Relaxed crystal structures

Sc3PdGa3 (Cmcm), relaxed in r2SCAN:
{"group": "Cmcm", "cell": {"a": 4.055, "b": 10.125, "c": 12.807}, "sites": [["Sc", "8f", 0, 0.2919, 0.1041], ["Sc", "4c", 0, 0.0092, 0.25], ["Pd", "4a", 0, 0, 0], ["Ga", "8f", 0, 0.5759, 0.0982], ["Ga", "4c", 0, 0.7334, 0.25]]}
